Relaxed point defects in Ag2InGaO4 (P-3m1)

Each is one defect in a periodic cell, named by the atoms that it adds and removes. Nearby atoms may have rearranged, and its site needn't be the most stable one. Unless it was free, the lattice is the bulk crystal's, which may come from another functional.

Ag in place of one O atom (Ag25Ga12In12O47, charge +2, atomic moments summing to 0.8 μB), loosely relaxed in r2SCAN:
96
Lattice="9.3859 5.4189 0 0 10.8379 0 0 0 12.581" pbc="T T T"
In 4.681 2.771 0.02
In 3.117 5.48 0.029
In 6.248 5.483 0.018
In 1.552 8.18 0.033
In 3.109 10.898 0.002
In 6.232 10.91 0.003
In 7.805 13.604 0.034
In 4.678 8.185 0.055
O 9.371 7.274 1.046
O 7.842 4.596 1.15
O 7.797 10.009 1.141
O 3.094 1.87 1.163
O 1.543 4.561 1.155
O 4.687 4.575 1.191
O 3.114 7.276 1.213
O 6.262 7.284 1.189
O 1.525 10.018 1.169
O 4.668 10.008 1.185
O 6.236 12.71 1.188
O 9.372 12.694 1.186
Ag 0.634 0.84 2.835
Ag 3.194 1.892 3.243
Ag 1.606 4.531 3.227
Ag 7.626 10.2 3.203
Ag 7.826 15.353 3.233
Ag 4.733 4.529 3.257
Ag 3.247 7.065 3.272
Ag 6.335 7.274 3.266
Ag 1.824 9.41 3.257
Ag 4.689 9.966 3.254
Ag 9.361 12.609 3.254
Ag 6.226 12.736 3.256
Ag 9.036 8.138 4.208
O 3.156 1.832 5.341
O 1.588 4.499 5.343
O 4.718 4.515 5.347
O 0.001 7.181 5.348
O 7.79 9.942 5.341
O 7.847 15.315 5.337
O 3.143 7.189 5.366
O 6.241 7.245 5.374
O 1.569 9.851 5.361
O 4.68 9.928 5.35
O 6.255 12.637 5.352
Ga 3.177 5.43 6.332
Ga 6.268 5.407 6.285
Ga 1.576 8.06 6.334
Ga 4.648 8.128 6.329
Ga 3.12 10.821 6.266
Ga 9.384 10.828 6.297
Ga 6.206 10.862 6.327
Ga 7.816 13.486 6.314
Ga 4.736 13.554 6.319
Ga 1.724 2.781 6.376
Ga 0.01 10.624 6.362
Ga 7.645 8.185 6.472
O 1.459 0.943 7.096
O 7.925 6.343 7.138
O 9.377 8.918 7.144
O 3.19 3.638 7.297
O 1.567 6.268 7.271
O 4.731 6.321 7.284
O 3.11 9.023 7.281
O 6.185 9.07 7.319
O 4.655 11.75 7.263
O 7.809 11.693 7.265
O 9.38 14.353 7.296
O 6.293 14.455 7.263
Ag 1.537 0.935 9.257
Ag 7.834 6.346 9.284
Ag 9.375 9.024 9.3
Ag 6.27 3.641 9.372
Ag 3.159 3.655 9.391
Ag 1.566 6.32 9.377
Ag 4.707 6.349 9.391
Ag 3.113 9.048 9.387
Ag 6.203 9.074 9.414
Ag 7.804 11.749 9.366
Ag 4.663 11.774 9.364
Ag 9.379 14.406 9.381
O 1.583 0.955 11.352
O 7.766 6.391 11.368
O 9.359 9.106 11.388
O 4.673 11.81 11.442
O 7.801 11.813 11.441
O 9.375 14.47 11.438
O 3.129 3.683 11.451
O 6.248 3.673 11.454
O 1.559 6.384 11.454
O 4.676 6.387 11.47
O 3.115 9.076 11.469
O 6.221 9.092 11.469
In 9.362 5.481 12.44
In 1.544 2.769 12.529
In 7.802 8.191 12.57
In 9.369 10.896 12.575

Ag in place of one Ga atom (Ag25Ga11In12O48, charge -1, atomic moments summing to 1 μB), relaxed in r2SCAN:
96
Lattice="9.3859 5.4189 0 0 10.8379 0 0 0 12.581" pbc="T T T"
In 1.589 2.711 0.018
In 3.156 5.423 -0.001
In 6.284 5.421 0.002
In 7.853 8.13 0.02
O 0.029 7.235 1.129
O 3.15 7.233 1.14
O 1.59 9.936 1.133
O 4.721 9.94 1.15
O 6.291 12.65 1.142
O 7.853 15.354 1.143
O 0.029 1.802 1.173
O 1.592 4.524 1.159
O 4.719 4.52 1.154
O 6.28 7.227 1.153
O 7.851 9.943 1.16
O 3.162 12.645 1.15
Ag 3.145 1.815 3.234
Ag 4.681 4.515 3.247
Ag 7.755 4.487 3.225
Ag 0 7.219 3.215
Ag 3.134 7.212 3.232
Ag 6.241 7.235 3.237
Ag 1.644 9.897 3.213
Ag 4.712 9.935 3.244
Ag 6.257 12.634 3.234
Ag 0.001 1.824 3.268
Ag 1.564 4.514 3.251
Ag 7.826 9.932 3.254
O 3.135 1.826 5.304
O 7.547 4.4 5.27
O 1.538 4.514 5.34
O 4.629 4.509 5.334
O 3.119 7.187 5.317
O 6.195 7.247 5.306
O 9.356 7.373 5.346
O 1.815 9.794 5.252
O 4.715 9.931 5.332
O 7.799 9.933 5.343
O 6.219 12.614 5.321
O 9.358 12.612 5.291
Ga 1.569 8.109 6.248
Ga 1.565 2.72 6.321
Ga 4.666 2.706 6.289
Ga 3.096 5.415 6.288
Ga 6.186 5.422 6.297
Ag 9.36 5.416 6.289
Ga 4.666 8.125 6.288
Ga 7.765 8.14 6.329
Ga 3.145 10.83 6.282
Ga 6.241 10.836 6.289
Ga 9.359 10.835 6.289
Ga 7.77 13.531 6.255
O 1.538 6.317 7.235
O 4.62 6.322 7.247
O 4.707 11.74 7.242
O 7.799 11.738 7.239
O 9.366 14.296 7.231
O 3.115 3.638 7.257
O 6.199 3.586 7.272
O 7.518 6.457 7.327
O 3.14 9.003 7.271
O 6.216 9.064 7.259
O 9.363 9.057 7.285
O 1.786 11.851 7.307
Ag 3.134 3.625 9.343
Ag 6.245 3.605 9.342
Ag 1.565 6.324 9.324
Ag 4.679 6.324 9.334
Ag 0.003 9.014 9.308
Ag 3.15 9.022 9.34
Ag 6.256 9.046 9.344
Ag 4.71 11.743 9.33
Ag 7.826 11.744 9.327
Ag 0.004 3.62 9.36
Ag 7.749 6.357 9.361
Ag 1.639 11.774 9.355
O 0.028 3.611 11.446
O 3.152 3.614 11.436
O 1.592 6.321 11.418
O 4.722 6.325 11.428
O 7.852 6.329 11.442
O 0.027 9.043 11.403
O 3.164 9.038 11.422
O 6.293 9.033 11.436
O 1.59 11.75 11.437
O 4.724 11.746 11.425
O 7.852 11.741 11.419
O 6.281 14.458 11.425
In 0.029 5.422 12.58
In 1.592 8.136 12.556
In 4.721 8.133 12.579
In 0.029 10.842 12.579
In 3.158 10.842 12.576
In 6.288 10.842 12.58
In 4.723 13.553 12.58
In 7.85 13.554 12.56

Ag in place of one In atom (Ag25Ga12In11O48, charge -2), loosely relaxed in r2SCAN:
96
Lattice="9.3859 5.4189 0 0 10.8379 0 0 0 12.581" pbc="T T T"
In 1.542 2.667 0.002
In 0.006 5.414 0.002
In 3.136 5.421 0.002
In 6.307 5.417 0.019
In 4.701 8.125 0.002
In 7.85 8.087 0.02
Ag 0.005 10.835 0.002
In 6.26 10.831 0.002
In 4.7 13.546 0.003
In 7.848 13.587 0.001
O 1.579 4.523 1.146
O 3.128 7.223 1.142
O 4.695 9.936 1.142
O 6.259 12.628 1.145
O 4.682 4.519 1.155
O 0.007 7.214 1.16
O 6.248 7.231 1.179
O 1.713 9.849 1.235
O 7.814 9.943 1.155
O 3.142 12.644 1.159
O 0.009 2.011 1.278
O 7.652 15.246 1.276
Ag 3.124 1.806 3.23
Ag 1.561 4.517 3.223
Ag 4.688 4.521 3.232
Ag 3.123 7.232 3.218
Ag 6.261 7.223 3.25
Ag 4.685 9.937 3.218
Ag 7.816 9.937 3.232
Ag 6.255 12.646 3.223
Ag 9.384 12.65 3.231
Ag 0.001 1.873 3.287
Ag 7.764 4.482 3.286
Ag 1.585 9.924 3.252
O 3.133 1.813 5.329
O 1.56 4.516 5.332
O 4.689 4.521 5.34
O 3.131 7.222 5.325
O 6.252 7.229 5.35
O 1.563 9.936 5.336
O 4.698 9.936 5.325
O 7.816 9.937 5.34
O 6.256 12.649 5.332
O 9.383 12.638 5.33
O 7.814 4.522 5.364
O 9.377 7.229 5.364
Ga 1.566 2.716 6.289
Ga 4.691 2.711 6.29
Ga 3.126 5.418 6.289
Ga 6.25 5.421 6.304
Ga 9.384 5.421 6.29
Ga 1.566 8.126 6.276
Ga 4.691 8.131 6.29
Ga 7.817 8.134 6.304
Ga 3.132 10.839 6.275
Ga 6.257 10.843 6.29
Ga 9.384 10.84 6.29
Ga 7.818 13.544 6.29
O 3.127 3.612 7.248
O 1.567 6.324 7.241
O 7.819 6.324 7.244
O 0.005 9.03 7.218
O 3.131 9.032 7.231
O 1.568 11.739 7.217
O 4.693 11.739 7.241
O 7.823 11.744 7.249
O 0 3.622 7.251
O 6.25 3.609 7.251
O 4.685 6.325 7.256
O 6.252 9.039 7.255
Ag 0.004 3.606 9.348
Ag 1.573 6.319 9.349
Ag 7.804 6.333 9.329
Ag 0.001 8.964 9.294
Ag 3.128 9.033 9.331
Ag 4.7 11.736 9.349
Ag 1.623 11.773 9.294
Ag 6.266 14.451 9.349
Ag 3.134 3.61 9.356
Ag 4.705 6.319 9.361
Ag 6.266 9.024 9.361
Ag 7.827 11.738 9.357
O 1.743 1.008 11.305
O 7.683 6.403 11.348
O 9.385 14.24 11.305
O 0.001 3.618 11.419
O 3.138 3.622 11.436
O 6.253 3.61 11.42
O 1.582 6.309 11.427
O 4.699 6.315 11.437
O 3.15 9.02 11.403
O 6.268 9.03 11.438
O 4.713 11.733 11.427
O 7.818 11.728 11.436
In 1.545 8.167 12.565
In 3.085 10.835 12.565

Ag in place of one In atom (Ag25Ga12In11O48, charge -1, atomic moments summing to 0.9 μB), loosely relaxed in r2SCAN:
96
Lattice="9.3859 5.4189 0 0 10.8379 0 0 0 12.581" pbc="T T T"
In 0.006 5.415 0
In 3.136 5.419 0
In 6.291 5.404 0.048
In 4.701 8.124 0
In 7.85 8.105 0.037
Ag 0.009 10.833 -0.001
In 6.263 10.831 0
In 4.7 13.544 0
In 7.838 13.563 0.011
O 1.575 4.518 1.148
O 3.118 7.239 1.142
O 1.577 9.932 1.138
O 4.675 9.937 1.137
O 3.144 12.634 1.149
O 0.025 1.914 1.23
O 4.675 4.514 1.165
O 0.018 7.215 1.154
O 6.252 7.232 1.174
O 7.819 9.942 1.163
O 6.254 12.624 1.153
O 7.705 15.262 1.259
Ag 1.564 4.515 3.23
Ag 4.685 4.516 3.245
Ag 0.001 7.228 3.232
Ag 3.119 7.235 3.226
Ag 1.538 9.949 3.208
Ag 4.679 9.938 3.221
Ag 7.819 9.939 3.244
Ag 3.127 12.642 3.226
Ag 6.255 12.643 3.234
Ag -0.001 1.844 3.267
Ag 7.77 4.486 3.285
Ag 6.26 7.223 3.254
O 3.129 1.815 5.323
O 1.558 4.517 5.332
O 4.69 4.523 5.345
O 3.128 7.224 5.325
O 1.558 9.936 5.311
O 4.694 9.936 5.322
O 7.814 9.936 5.343
O 9.378 12.642 5.33
O 6.255 12.651 5.336
O 7.811 4.524 5.363
O 6.252 7.228 5.353
O 9.371 7.231 5.351
Ga 1.56 2.714 6.286
Ga 4.687 2.714 6.291
Ga 3.124 5.42 6.291
Ga 6.252 5.423 6.313
Ga 9.38 5.423 6.29
Ga 1.562 8.131 6.273
Ga 4.687 8.132 6.29
Ga 7.816 8.131 6.308
Ga 3.126 10.839 6.267
Ga 6.254 10.842 6.29
Ga 9.38 10.842 6.291
Ga 7.817 13.549 6.296
O 3.12 3.613 7.245
O 1.562 6.326 7.238
O 0.006 9.033 7.229
O 3.124 9.036 7.229
O 1.566 11.738 7.217
O 4.687 11.741 7.235
O 6.247 3.61 7.258
O 4.683 6.327 7.258
O 7.818 6.327 7.271
O 6.249 9.039 7.255
O 9.384 9.04 7.251
O 7.818 11.746 7.251
Ag 0.002 3.61 9.349
Ag 3.133 3.614 9.347
Ag 1.569 6.318 9.337
Ag 0.004 8.994 9.314
Ag 3.128 9.033 9.327
Ag 4.704 11.741 9.335
Ag 1.619 11.77 9.295
Ag 6.261 3.615 9.355
Ag 4.709 6.319 9.359
Ag 7.85 6.307 9.372
Ag 6.269 9.021 9.355
Ag 7.825 11.743 9.352
O 1.699 0.987 11.321
O 3.146 3.626 11.428
O 6.258 3.614 11.433
O 1.581 6.305 11.417
O 4.727 6.311 11.444
O 7.826 6.316 11.442
O 3.151 9.017 11.407
O 6.284 9.01 11.44
O 9.384 9.034 11.427
O 4.727 11.738 11.415
O 7.825 11.731 11.434
O 9.378 14.333 11.351
In 1.552 8.142 12.544
In 3.113 10.846 12.533
In 1.565 2.685 12.571

Ga in place of one O atom (Ag24Ga13In12O47, charge +1), loosely relaxed in r2SCAN:
96
Lattice="9.3859 5.4189 0 0 10.8379 0 0 0 12.581" pbc="T T T"
In 1.563 8.114 0.007
In 4.705 8.1 0.019
In 4.676 13.523 0.019
In 7.824 13.536 0.011
In 0.004 0.035 0.125
O 3.083 1.791 1.15
O 1.426 4.459 1.104
O 6.317 7.216 1.133
O 7.945 9.878 1.074
O 9.385 12.552 1.095
O 4.668 4.501 1.176
O 3.131 7.174 1.171
O 1.599 9.887 1.19
O 4.718 9.913 1.175
O 6.256 12.605 1.173
O 7.788 15.317 1.192
Ga 9.326 9.323 2.411
Ag 0.026 1.467 2.95
Ag 3.094 1.819 3.24
Ag 6.311 7.254 3.228
Ag 9.382 12.558 3.199
Ag 4.867 4.57 3.255
Ag 2.126 4.758 3.311
Ag 3.212 7.324 3.253
Ag 1.549 9.843 3.265
Ag 4.497 9.962 3.253
Ag 7.192 10.247 3.339
Ag 6.169 12.786 3.255
Ag 7.834 15.29 3.265
O 0.006 1.769 5.259
O 3.141 1.822 5.32
O 4.72 4.535 5.333
O 0.002 7.225 5.299
O 3.144 7.248 5.332
O 6.251 7.24 5.312
O 1.571 9.922 5.333
O 4.67 9.954 5.331
O 6.247 12.672 5.333
O 7.823 15.344 5.331
O 1.611 4.541 5.377
O 7.786 9.957 5.391
Ga 1.56 2.704 6.236
Ga 7.832 8.122 6.233
Ga 0.007 0.026 6.265
Ga 4.702 2.727 6.308
Ga 0.003 5.426 6.26
Ga 3.138 5.425 6.327
Ga 6.264 5.428 6.299
Ga 1.561 8.141 6.296
Ga 4.692 8.144 6.301
Ga 3.128 10.847 6.302
Ga 6.256 10.844 6.335
Ga 7.832 13.562 6.297
O 1.576 0.911 7.222
O 0.008 3.6 7.186
O 4.697 6.331 7.248
O 7.819 6.33 7.217
O 1.562 6.351 7.234
O 7.829 11.775 7.237
O 3.159 3.609 7.254
O 6.267 3.627 7.258
O 0.003 9.043 7.251
O 3.128 9.042 7.256
O 6.233 9.026 7.25
O 4.699 11.749 7.251
Ag 0.007 3.567 9.254
Ag 3.131 3.597 9.342
Ag 1.589 6.343 9.3
Ag 4.71 6.316 9.344
Ag 7.819 6.284 9.305
Ag 6.247 9.023 9.333
Ag 1.577 11.703 9.312
Ag 4.685 11.737 9.346
Ag 7.8 11.766 9.302
Ag 3.145 9.021 9.35
Ag 0.002 9.052 9.373
Ag 6.249 14.442 9.351
O 0.003 3.553 11.344
O 3.099 3.589 11.448
O 7.825 6.245 11.398
O 1.621 6.325 11.38
O 4.702 6.3 11.443
O 6.264 9.022 11.432
O 1.568 11.665 11.401
O 4.682 11.726 11.446
O 7.763 11.748 11.381
O 3.15 8.992 11.45
O -0.001 9.057 11.492
O 6.235 14.413 11.451
In 0 5.438 12.32
In 1.539 2.625 12.508
In 7.829 8.058 12.454
In 3.125 5.39 12.57
In 6.252 5.383 12.578
In 3.135 10.8 12.579
In 6.253 10.819 12.571

Ga in place of one O atom (Ag24Ga13In12O47, charge +3), loosely relaxed in r2SCAN:
96
Lattice="9.3859 5.4189 0 0 10.8379 0 0 0 12.581" pbc="T T T"
In 0.023 5.508 0.011
In 6.28 5.536 0.011
In 3.151 10.947 0.033
In 4.725 2.812 0.079
In 3.156 5.525 0.056
In 1.587 8.219 0.075
In 4.706 8.232 0.056
In 6.276 10.943 0.064
In 7.855 13.642 0.092
O 0.001 1.763 0.958
O 1.455 10.126 1.112
O 3.111 1.907 1.192
O 1.576 4.588 1.173
O 4.748 4.631 1.223
O 7.984 4.775 1.198
O 0.02 7.32 1.225
O 3.15 7.334 1.233
O 6.333 7.325 1.161
O 4.693 10.038 1.219
O 7.856 9.993 1.164
O 6.293 12.758 1.255
Ga 9.046 6.022 2.372
Ag 1.66 4.62 3.241
Ag 6.327 7.26 3.25
Ag 1.616 9.86 3.213
Ag 7.755 9.983 3.239
Ag 3.083 1.858 3.274
Ag 4.676 4.543 3.289
Ag 0.007 7.182 3.29
Ag 3.167 7.244 3.296
Ag 4.669 9.928 3.283
Ag 6.161 12.538 3.31
Ag 7.552 14.957 3.292
Ag 0.091 2.451 3.996
O 1.562 4.412 5.34
O 1.532 9.813 5.332
O 7.785 9.851 5.348
O 4.695 4.458 5.375
O 3.121 7.145 5.377
O 6.226 7.195 5.36
O 4.66 9.877 5.368
O 9.371 12.529 5.37
O 3.136 12.616 5.373
O 6.233 12.558 5.395
O 7.809 15.209 5.388
Ga 6.255 5.349 6.294
Ga 1.564 7.995 6.327
Ga 4.637 8.075 6.335
Ga 3.107 10.765 6.284
Ga 9.369 10.752 6.302
Ga 1.736 2.728 6.434
Ga 3.168 5.382 6.354
Ga 7.627 8.154 6.405
Ga 6.191 10.796 6.359
Ga 7.794 13.411 6.358
Ga 4.726 13.493 6.359
Ga 9.374 15.961 6.365
O 1.436 0.876 7.083
O 7.936 6.308 7.073
O 9.373 8.833 7.128
O 3.184 3.595 7.332
O 1.56 6.191 7.281
O 4.726 6.276 7.291
O 0 8.863 7.298
O 3.08 8.977 7.282
O 6.174 9.009 7.32
O 7.804 11.615 7.295
O 4.634 11.689 7.303
O 6.267 14.392 7.311
Ag 1.603 0.952 9.206
Ag 7.814 6.369 9.198
Ag 0.01 3.581 9.29
Ag 3.197 3.659 9.426
Ag 1.589 6.289 9.396
Ag 4.71 6.348 9.396
Ag 0.004 8.887 9.365
Ag 3.105 9.044 9.397
Ag 6.195 9.078 9.408
Ag 7.808 11.708 9.407
Ag 4.686 11.765 9.41
Ag 6.292 14.457 9.423
O 1.701 1.045 11.29
O 7.762 6.43 11.283
O 0.038 3.704 11.395
O 0.011 9.011 11.418
O 3.196 3.728 11.488
O 6.324 3.712 11.527
O 1.595 6.422 11.482
O 4.704 6.434 11.479
O 3.123 9.134 11.493
O 6.236 9.155 11.466
O 7.833 11.844 11.492
O 4.73 11.858 11.497
In 0.054 0.095 12.112
In 7.832 8.235 12.494
In 1.602 2.81 12.55

Ga in place of one O atom (Ag24Ga13In12O47, charge +2, atomic moments summing to 0.7 μB), loosely relaxed in r2SCAN:
96
Lattice="9.3859 5.4189 0 0 10.8379 0 0 0 12.581" pbc="T T T"
In 0.008 5.485 0.033
In 6.267 5.511 0.025
In 3.138 10.931 0.021
In 4.712 2.788 0.073
In 3.137 5.497 0.084
In 1.563 8.201 0.083
In 4.692 8.208 0.069
In 6.266 10.918 0.081
In 7.841 13.621 0.083
O 0.01 1.7 0.884
O 7.997 4.721 1.109
O 1.407 10.138 1.105
O 3.096 1.88 1.176
O 1.554 4.546 1.187
O 4.732 4.6 1.23
O 0.008 7.304 1.23
O 3.125 7.317 1.25
O 6.304 7.299 1.178
O 4.669 10.02 1.226
O 7.844 9.968 1.187
O 6.279 12.737 1.249
Ga 0.015 0.344 2.185
Ag 3.085 1.832 3.265
Ag 1.55 4.494 3.265
Ag 4.64 4.521 3.301
Ag 3.179 7.166 3.317
Ag 6.304 7.249 3.267
Ag 1.865 9.694 3.27
Ag 4.745 9.945 3.297
Ag 7.828 9.931 3.267
Ag 6.212 12.592 3.315
Ag 9.384 12.632 3.303
Ag 7.516 15.134 3.267
Ag 9.344 7.506 4.066
O 1.588 4.502 5.363
O 4.693 4.49 5.384
O 3.131 7.182 5.399
O 6.207 7.218 5.365
O 1.574 9.833 5.379
O 4.678 9.909 5.38
O 7.781 9.932 5.365
O 3.16 12.642 5.363
O 6.242 12.602 5.398
O 9.378 12.579 5.382
O 7.797 15.254 5.378
Ga 6.249 5.383 6.301
Ga 1.572 8.049 6.349
Ga 3.122 10.801 6.298
Ga 9.377 10.803 6.317
Ga 7.798 13.468 6.35
Ga 9.377 16.043 6.317
Ga 1.692 2.766 6.359
Ga 3.155 5.409 6.363
Ga 4.657 8.107 6.355
Ga 7.685 8.184 6.351
Ga 6.215 10.828 6.362
Ga 4.718 13.524 6.355
O 1.451 0.922 7.079
O 7.918 6.34 7.085
O 9.38 8.913 7.165
O 3.162 3.605 7.319
O 1.56 6.259 7.309
O 4.718 6.299 7.31
O 3.113 9.007 7.311
O 6.215 9.024 7.316
O 4.652 11.718 7.308
O 7.809 11.68 7.311
O 6.261 14.428 7.314
O 9.378 14.355 7.279
Ag 1.619 0.981 9.176
Ag 7.762 6.4 9.181
Ag -0.001 3.616 9.305
Ag 0 8.896 9.331
Ag 6.274 3.634 9.416
Ag 3.176 3.661 9.413
Ag 1.581 6.305 9.414
Ag 4.689 6.35 9.411
Ag 3.117 9.049 9.413
Ag 6.215 9.078 9.411
Ag 7.804 11.726 9.415
Ag 4.696 11.769 9.409
O 1.71 1.024 11.257
O 7.691 6.444 11.261
O 0.008 3.688 11.412
O 0.009 8.971 11.388
O 3.183 3.714 11.484
O 6.302 3.694 11.517
O 1.582 6.396 11.505
O 4.677 6.409 11.5
O 3.101 9.111 11.514
O 6.224 9.132 11.484
O 4.726 11.831 11.497
O 7.822 11.817 11.504
In 0.007 0.09 11.951
In 1.588 2.788 12.532
In 7.816 8.207 12.538

Ga in place of one Ag atom (Ag23Ga13In12O48, charge +2), loosely relaxed in r2SCAN:
96
Lattice="9.3859 5.4189 0 0 10.8379 0 0 0 12.581" pbc="T T T"
In 1.563 2.704 0.001
In 6.251 5.407 0.003
In 4.68 8.119 0.004
In 7.801 8.121 0.045
In 7.812 13.532 0.002
In 9.377 16.23 0.054
O 3.096 1.797 1.177
O 1.546 4.489 1.184
O 4.675 4.5 1.157
O 3.112 7.203 1.16
O 6.251 7.209 1.173
O 1.555 9.923 1.174
O 4.677 9.925 1.161
O 7.817 9.918 1.175
O 6.239 12.63 1.16
O 9.372 12.623 1.162
O 7.81 15.345 1.175
O 0.014 1.821 1.494
Ag 3.096 1.802 3.231
Ga 0.36 2.151 3.239
Ag 1.56 4.524 3.23
Ag 4.712 4.522 3.236
Ag 3.124 7.212 3.242
Ag 6.234 7.221 3.247
Ag 1.563 9.907 3.246
Ag 4.69 9.93 3.243
Ag 7.82 9.918 3.241
Ag 6.245 12.643 3.242
Ag 9.374 12.646 3.241
Ag 7.813 15.336 3.25
O 0.044 1.855 4.995
O 3.118 1.82 5.293
O 1.571 4.514 5.282
O 4.705 4.527 5.324
O 0.001 7.219 5.329
O 3.131 7.225 5.333
O 6.261 7.246 5.33
O 1.557 9.93 5.326
O 4.686 9.947 5.333
O 7.814 9.935 5.313
O 6.253 12.653 5.333
O 7.839 15.354 5.332
Ga 1.606 2.734 6.292
Ga 4.712 2.733 6.289
Ga 3.156 5.437 6.29
Ga 6.275 5.432 6.275
Ga 1.566 8.111 6.295
Ga 4.685 8.145 6.298
Ga 7.774 8.17 6.285
Ga 0.01 10.778 6.29
Ga 3.123 10.839 6.28
Ga 9.38 10.84 6.276
Ga 6.236 10.858 6.295
Ga 7.825 13.538 6.296
O 1.513 0.941 7.18
O 0.009 3.56 7.178
O 3.136 3.625 7.231
O 6.277 3.633 7.243
O 1.566 6.285 7.233
O 4.719 6.334 7.247
O 7.91 6.376 7.171
O 3.115 9.042 7.245
O 7.819 11.724 7.24
O 4.66 11.77 7.237
O 0.009 9.01 7.257
O 6.246 9.057 7.253
Ag 1.524 0.91 9.334
Ag 3.124 3.609 9.335
Ag 6.271 3.625 9.339
Ag 1.559 6.288 9.333
Ag 4.713 6.324 9.341
Ag 7.872 6.348 9.338
Ag 3.113 9.027 9.341
Ag 9.379 8.992 9.331
Ag 7.813 11.721 9.339
Ag 4.665 11.751 9.336
Ag 0 9.02 9.355
Ag 6.255 9.032 9.352
O 3.114 3.597 11.427
O 1.552 6.288 11.424
O 4.696 6.313 11.427
O 3.109 9.018 11.429
O 6.255 9.016 11.44
O 4.664 11.736 11.426
O 7.806 11.718 11.429
O 6.255 14.445 11.426
O 9.376 14.444 11.441
O 1.514 0.902 11.474
O 7.862 6.334 11.488
O 9.368 8.981 11.471
In 3.122 5.407 12.572
In 1.549 8.104 12.579
In 3.117 10.822 12.579
In 6.235 10.827 12.579
In 9.375 10.826 12.577
In 4.685 13.538 12.577

Ga in place of one Ag atom (Ag23Ga13In12O48, charge +1, atomic moments summing to 0.9 μB), loosely relaxed in r2SCAN:
96
Lattice="9.3859 5.4189 0 0 10.8379 0 0 0 12.581" pbc="T T T"
In 1.547 2.691 0.004
In 4.675 8.111 0.002
In 7.804 8.109 0.044
In 7.803 13.53 0
In 9.37 16.238 0.055
O 1.548 4.504 1.149
O 4.671 4.497 1.156
O 3.11 7.205 1.16
O 6.238 7.203 1.168
O 1.556 9.92 1.169
O 4.676 9.921 1.157
O 7.814 9.919 1.167
O 3.104 12.627 1.157
O 6.237 12.625 1.162
O 9.369 12.626 1.157
O 7.797 15.337 1.168
O 9.375 7.216 1.38
Ag 3.107 1.797 3.236
Ga 0.375 2.19 3.249
Ag 4.702 4.518 3.237
Ag 1.574 4.563 3.235
Ag 3.122 7.217 3.242
Ag 6.223 7.218 3.244
Ag 1.572 9.915 3.243
Ag 4.692 9.932 3.239
Ag 7.834 9.918 3.242
Ag 6.243 12.635 3.242
Ag 9.376 12.651 3.239
Ag 7.799 15.328 3.243
O 0.014 1.82 5.122
O 3.135 1.817 5.322
O 1.579 4.53 5.327
O 4.701 4.527 5.326
O 0.006 7.229 5.329
O 3.135 7.233 5.333
O 6.26 7.237 5.327
O 1.57 9.936 5.324
O 4.697 9.946 5.329
O 7.828 9.939 5.325
O 6.26 12.649 5.331
O 7.83 15.353 5.326
Ga 1.59 2.724 6.292
Ga 4.71 2.726 6.293
Ga 0.007 5.428 6.289
Ga 3.146 5.436 6.297
Ga 6.271 5.427 6.28
Ga 1.57 8.128 6.295
Ga 4.698 8.144 6.294
Ga 7.809 8.145 6.272
Ga 0.008 10.812 6.266
Ga 3.132 10.844 6.286
Ga 6.255 10.847 6.294
Ga 7.827 13.548 6.293
O 1.532 0.928 7.205
O 0.01 3.579 7.206
O 3.139 3.623 7.242
O 6.272 3.628 7.245
O 1.569 6.321 7.246
O 4.712 6.334 7.243
O 7.876 6.352 7.2
O 0.007 9.03 7.248
O 3.13 9.043 7.244
O 6.265 9.043 7.248
O 7.828 11.738 7.242
O 4.687 11.756 7.242
Ag 1.531 0.904 9.337
Ag 3.124 3.605 9.34
Ag 6.26 3.618 9.34
Ag 1.555 6.315 9.339
Ag 4.703 6.322 9.338
Ag 7.85 6.334 9.34
Ag 3.123 9.027 9.34
Ag 6.262 9.023 9.349
Ag 9.378 9 9.335
Ag 4.679 11.738 9.338
Ag 7.814 11.734 9.338
Ag 9.382 14.455 9.35
O 3.108 3.592 11.429
O 1.548 6.304 11.422
O 4.687 6.31 11.423
O 3.113 9.014 11.427
O 6.253 9.009 11.441
O 4.673 11.726 11.425
O 7.802 11.724 11.425
O 6.245 14.438 11.426
O 9.37 14.448 11.443
O 1.519 0.891 11.456
O 7.837 6.32 11.467
O 9.363 8.989 11.453
In 3.121 5.41 12.566
In 6.24 5.402 12.579
In 1.549 8.111 12.58
In 3.113 10.818 12.571
In 6.24 10.823 12.579
In 9.367 10.827 12.566
In 4.682 13.531 12.577
